Relaxed crystal structures

Sr3Fe2O5Br2 (I4/mmm), relaxed in r2SCAN+rVV10:
{"group": "I4/mmm", "cell": {"a": 3.94, "c": 25.465}, "sites": [["Sr", "2b", 0, 0, 0.5], ["Sr", "4e", 0, 0, 0.3548], ["Fe", "4e", 0, 0, 0.0731], ["O", "2a", 0, 0, 0], ["O", "8g", 0, 0.5, 0.0831], ["Br", "4e", 0, 0, 0.1998]]}

Sr3Fe2O5Cl2 (I4/mmm), relaxed in r2SCAN+rVV10:
{"group": "I4/mmm", "cell": {"a": 3.925, "c": 23.721}, "sites": [["Sr", "2b", 0, 0, 0.5], ["Sr", "4e", 0, 0, 0.3432], ["Fe", "4e", 0, 0, 0.0786], ["O", "2a", 0, 0, 0], ["O", "8g", 0, 0.5, 0.0896], ["Cl", "4e", 0, 0, 0.2052]]}

Sr3Bi2Fe2O9 (Imm2), relaxed in r2SCAN+rVV10:
{"group": "Imm2", "cell": {"a": 3.736, "b": 33.031, "c": 3.802}, "sites": [["Sr", "2b", 0, 0.5, 0], ["Sr", "4d", 0, 0.3832, -0.0003], ["Fe", "4d", 0, 0.0576, 0.0001], ["Bi", "4d", 0, 0.2006, 0.0627], ["O", "2a", 0, 0, 0], ["O", "4d", 0, 0.0646, 0.5001], ["O", "4d", 0, 0.434, 0.5006], ["O", "4d", 0, 0.1395, 0.9903], ["O", "4d", 0, 0.303, 0.8879]]}

Sr3Fe2O5 (Immm), relaxed in HSE06+D3:
{"group": "Immm", "cell": {"a": 3.452, "b": 3.925, "c": 20.706}, "sites": [["Sr", "2c", 0.5, 0.5, 0], ["Sr", "4i", 0, 0, 0.3122], ["Fe", "4i", 0, 0, 0.0964], ["O", "2a", 0, 0, 0], ["O", "4i", 0, 0, 0.1927], ["O", "4j", 0.5, 0, 0.4045]]}

Sr8Fe2As2S7 (C2/m), relaxed in r2SCAN+rVV10:
{"group": "C2/m", "cell": {"a": 7.282, "b": 4.201, "c": 31.749, "beta": 93.84}, "sites": [["Sr", "4i", 0.0484, 0, 0.166], ["Sr", "4i", 0.2527, 0, 0.7233], ["Sr", "4i", 0.3495, 0, 0.0553], ["Sr", "4i", 0.4465, 0, 0.3872], ["Fe", "4i", 0.1348, 0, 0.4762], ["As", "4i", 0.2064, 0, 0.5502], ["S", "2a", 0, 0, 0], ["S", "4i", 0.0966, 0, 0.332], ["S", "4i", 0.3011, 0, 0.8893], ["S", "4i", 0.3978, 0, 0.2214]]}

Sr8Fe2As2Se7 (C2/m), relaxed in r2SCAN+rVV10:
{"group": "C2/m", "cell": {"a": 7.483, "b": 4.321, "c": 32.74, "beta": 93.69}, "sites": [["Sr", "4i", 0.0474, 0, 0.1683], ["Sr", "4i", 0.2543, 0, 0.7195], ["Sr", "4i", 0.3491, 0, 0.0561], ["Sr", "4i", 0.4442, 0, 0.3925], ["Fe", "4i", 0.1315, 0, 0.477], ["As", "4i", 0.21, 0, 0.5483], ["Se", "2a", 0, 0, 0], ["Se", "4i", 0.0948, 0, 0.3366], ["Se", "4i", 0.3018, 0, 0.8878], ["Se", "4i", 0.3965, 0, 0.2244]]}

Sr8Fe2P2S7 (C2/m), relaxed in r2SCAN+rVV10:
{"group": "C2/m", "cell": {"a": 7.215, "b": 4.159, "c": 31.657, "beta": 93.98}, "sites": [["Sr", "4i", 0.0509, 0, 0.1678], ["Sr", "4i", 0.2485, 0, 0.7204], ["Sr", "4i", 0.3503, 0, 0.0559], ["Sr", "4i", 0.4523, 0, 0.3913], ["Fe", "4i", 0.1401, 0, 0.4761], ["P", "4i", 0.1995, 0, 0.547], ["S", "2a", 0, 0, 0], ["S", "4i", 0.1016, 0, 0.3355], ["S", "4i", 0.2994, 0, 0.8882], ["S", "4i", 0.4011, 0, 0.2237]]}

Sr8Fe2Sb2S7 (C2/m), relaxed in r2SCAN+rVV10:
{"group": "C2/m", "cell": {"a": 7.384, "b": 4.247, "c": 32.432, "beta": 95.1}, "sites": [["Sr", "4i", 0.0621, 0, 0.1612], ["Sr", "4i", 0.2298, 0, 0.7313], ["Sr", "4i", 0.354, 0, 0.0537], ["Sr", "4i", 0.4779, 0, 0.3758], ["Fe", "4i", 0.182, 0, 0.4772], ["Sb", "4i", 0.1614, 0, 0.5563], ["S", "2a", 0, 0, 0], ["S", "4i", 0.1244, 0, 0.3225], ["S", "4i", 0.2919, 0, 0.8925], ["S", "4i", 0.4162, 0, 0.215]]}

Sr8Fe2O7N2 (C2/m), relaxed in r2SCAN+rVV10:
{"group": "C2/m", "cell": {"a": 6.279, "b": 3.584, "c": 26.912, "beta": 93.77}, "sites": [["Sr", "4i", 0.0457, 0, 0.1667], ["Sr", "4i", 0.2571, 0, 0.7221], ["Sr", "4i", 0.3486, 0, 0.0556], ["Sr", "4i", 0.4416, 0, 0.389], ["Fe", "4i", 0.1505, 0, 0.4775], ["N", "4i", 0.2195, 0, 0.548], ["O", "2a", 0, 0, 0], ["O", "4i", 0.091, 0, 0.3334], ["O", "4i", 0.3029, 0, 0.8888], ["O", "4i", 0.3942, 0, 0.2223]]}

Sr4FeO5 (Cmcm), relaxed in r2SCAN+rVV10:
{"group": "Cmcm", "cell": {"a": 3.602, "b": 47.773, "c": 3.755}, "sites": [["Sr", "4c", 0, 0.1166, 0.25], ["Sr", "4c", 0, 0.2233, 0.25], ["Sr", "4c", 0, 0.3302, 0.25], ["Sr", "4c", 0, 0.4383, 0.25], ["Fe", "4c", 0, 0.0232, 0.25], ["O", "4c", 0, 0.9794, 0.25], ["O", "4c", 0, 0.0647, 0.25], ["O", "4c", 0, 0.1699, 0.25], ["O", "4c", 0, 0.2768, 0.25], ["O", "4c", 0, 0.384, 0.25]]}

BaSr3FeO5 (Pmmm), relaxed in r2SCAN+rVV10:
{"group": "Pmmm", "cell": {"a": 3.667, "b": 3.831, "c": 23.557}, "sites": [["Sr", "1f", 0.5, 0.5, 0], ["Ba", "2t", 0.5, 0.5, 0.171], ["Sr", "2q", 0, 0, 0.2851], ["Sr", "2t", 0.5, 0.5, 0.3926], ["Sr", "1c", 0, 0, 0.5], ["Fe", "2q", 0, 0, 0.0853], ["O", "1a", 0, 0, 0], ["O", "2r", 0, 0.5, 0.0833], ["O", "2q", 0, 0, 0.1737], ["O", "2t", 0.5, 0.5, 0.2864], ["O", "2q", 0, 0, 0.3921], ["O", "1h", 0.5, 0.5, 0.5]]}

Sr4FeO5 (Immm), relaxed in r2SCAN+rVV10:
{"group": "Immm", "cell": {"a": 3.568, "b": 3.794, "c": 23.212}, "sites": [["Sr", "4i", 0, 0, 0.1954], ["Sr", "4i", 0, 0, 0.416], ["Fe", "2a", 0, 0, 0], ["O", "2d", 0.5, 0, 0.5], ["O", "4i", 0, 0, 0.088], ["O", "4i", 0, 0, 0.3056]]}

Sr4FeO5 (C2), relaxed in r2SCAN+rVV10:
{"group": "C2", "cell": {"a": 10.975, "b": 5.082, "c": 7.732, "beta": 133.27}, "sites": [["Sr", "4c", 0.1016, 0, 0.8074], ["Sr", "4c", 0.208, 0.4981, 0.606], ["Fe", "2a", 0, 0.5281, 0], ["O", "2a", 0, 0.9457, 0], ["O", "4c", 0.081, 0.4935, 0.83], ["O", "4c", 0.1918, 0.9982, 0.5909]]}
